Relaxed structures from a DFT study of CO adsorbed on Al/Co-terminated CoAl(110)

They can include metastable forms and reference structures, such as a clean host or a free molecule. Learned potentials proposed many of the starting structures, and made any amorphous part.

A slab (Al32CCo32O), relaxed in rev-vdW-DF2 with the first 32 atoms held:
66
Lattice="9.8332 0 0 -3.2777 9.2708 0 0 0 22.5" pbc="T T F"
Al 0 0 6
Co 2.458 0 6
Al 4.917 0 6
Co 7.375 0 6
Co -0.819 2.318 6
Al 1.639 2.318 6
Co 4.097 2.318 6
Al 6.555 2.318 6
Al -1.639 4.635 6
Co 0.819 4.635 6
Al 3.278 4.635 6
Co 5.736 4.635 6
Co -2.458 6.953 6
Al 0 6.953 6
Co 2.458 6.953 6
Al 4.917 6.953 6
Co 0.819 1.159 8.007
Al 3.278 1.159 8.007
Co 5.736 1.159 8.007
Al 8.194 1.159 8.007
Al 0 3.477 8.007
Co 2.458 3.477 8.007
Al 4.917 3.477 8.007
Co 7.375 3.477 8.007
Co -0.819 5.794 8.007
Al 1.639 5.794 8.007
Co 4.097 5.794 8.007
Al 6.555 5.794 8.007
Al -1.639 8.112 8.007
Co 0.819 8.112 8.007
Al 3.278 8.112 8.007
Co 5.736 8.112 8.007
Al 0 0 10.014
Co 2.459 0 9.995
Co 7.373 0 9.997
Al 1.64 2.317 10.014
Co 4.098 2.316 9.997
Al 6.55 2.31 10.029
Co 8.993 2.333 10.014
Al -1.632 4.644 10.027
Co 0.82 4.637 9.996
Al 3.278 4.636 10.014
Co 5.758 4.621 10.015
Co -2.457 6.954 9.996
Al 0.003 6.958 10.017
Co 2.458 6.953 9.995
Al 4.916 6.954 10.014
Al 1.636 9.267 10.017
Co 5.722 1.139 11.941
Co 0.819 1.159 11.928
Co 2.46 3.477 11.941
Co -0.805 5.815 11.939
Co 4.097 5.794 11.928
Co 0.82 8.112 11.947
Co 5.736 8.114 11.941
Al 8.207 1.141 12.11
Al 3.268 1.157 12.146
Al 0.025 3.47 12.106
Al 4.896 3.482 12.11
Co 7.379 3.482 12.087
Al 1.649 5.797 12.146
Al 6.541 5.816 12.107
Al -1.639 8.122 12.146
Al 3.279 8.102 12.146
C 7.4 3.508 13.82
O 7.417 3.528 14.982

A slab (Al32CCo32O), relaxed in rev-vdW-DF2 with the first 32 atoms held:
66
Lattice="9.8332 0 0 -3.2777 9.2708 0 0 0 22.5" pbc="T T F"
Al 0 0 6
Co 2.458 0 6
Al 4.917 0 6
Co 7.375 0 6
Co -0.819 2.318 6
Al 1.639 2.318 6
Co 4.097 2.318 6
Al 6.555 2.318 6
Al -1.639 4.635 6
Co 0.819 4.635 6
Al 3.278 4.635 6
Co 5.736 4.635 6
Co -2.458 6.953 6
Al 0 6.953 6
Co 2.458 6.953 6
Al 4.917 6.953 6
Co 0.819 1.159 8.007
Al 3.278 1.159 8.007
Co 5.736 1.159 8.007
Al 8.194 1.159 8.007
Al 0 3.477 8.007
Co 2.458 3.477 8.007
Al 4.917 3.477 8.007
Co 7.375 3.477 8.007
Co -0.819 5.794 8.007
Al 1.639 5.794 8.007
Co 4.097 5.794 8.007
Al 6.555 5.794 8.007
Al -1.639 8.112 8.007
Co 0.819 8.112 8.007
Al 3.278 8.112 8.007
Co 5.736 8.112 8.007
Co 2.469 0 10.001
Al 4.919 0.003 10.032
Co 7.374 0.006 10.004
Al 1.639 2.318 10.002
Co 4.103 2.318 10.004
Al 6.555 2.317 10.002
Co 9.007 2.317 10.004
Co 0.809 4.635 10.002
Al 3.264 4.646 10.018
Co 5.738 4.629 10.004
Al 8.193 4.633 10.032
Co -2.455 6.943 10.001
Al 0 6.953 10.018
Co 2.455 6.963 10.002
Al 4.917 6.953 10.002
Al -3.264 9.261 10.018
Co 0.859 1.176 11.931
Co 2.418 3.459 11.931
Co 4.1 5.838 11.931
Co 5.733 8.069 11.931
Co 5.805 1.258 12.014
Co 7.304 3.377 12.014
Co -0.818 5.797 11.951
Co 0.817 8.11 11.951
Al 8.29 1.091 12.092
Al 4.819 3.545 12.093
Al 1.648 5.788 12.14
Al -1.648 8.119 12.141
Al 3.31 1.163 12.158
Al -0.034 3.472 12.158
Al 6.562 5.762 12.158
Al 3.271 8.145 12.158
C 6.556 2.322 13.412
O 6.553 2.317 14.602
